Relaxed point defects in ScCo4B4 (I41/acd)

Each is one defect in a periodic cell, named by the atoms that it adds and removes. Nearby atoms may have rearranged, and its site needn't be the most stable one. Unless it was free, the lattice is the bulk crystal's, which may come from another functional.

One interstitial H atom (B16Co16HSc4, net moment 9 μB), relaxed in r2SCAN with the lattice free:
37
Lattice="-6.8693 -0.0024 -0.0047 -6.8716 -6.9148 -0.0292 -17.1743 -17.2623 6.8883" pbc="T T T"
B -12.493 -7.752 0.453
B -4.698 -4.285 0.464
B -8.004 -2.731 0.633
B -9.216 -6.355 0.658
Co -7.652 -7.611 0.891
Co -11.127 -6.229 0.877
Co -9.553 -4.105 0.906
Co -6.082 -2.771 0.889
Sc -10.282 -8.626 1.733
Sc -6.899 -5.176 1.768
Co -11.352 -11.321 2.501
Co -12.719 -7.868 2.515
Co -16.181 -12.908 2.568
Co -14.755 -9.457 2.578
B -18.197 -13.289 2.825
B -12.745 -9.832 2.835
B -16.238 -10.923 2.924
B -7.832 -7.469 2.945
B -18.288 -14.517 4.027
B -12.662 -11.062 4.038
Co -16.282 -14.86 4.149
Co -14.664 -11.407 4.161
B -22.832 -16.814 4.302
Co -18.113 -16.485 4.303
B -14.979 -13.357 4.323
Co -19.699 -13.032 4.327
Sc -24.073 -18.969 5.148
Sc -20.629 -15.519 5.136
Co -24.892 -21.387 5.96
B -22.864 -21.164 5.972
Co -19.788 -17.967 5.974
B -21.813 -17.709 5.987
Co -21.438 -19.77 6.184
Co -16.368 -16.307 6.198
B -26.359 -19.964 6.276
B -18.277 -16.663 6.264
H -25.961 -22.31 6.735
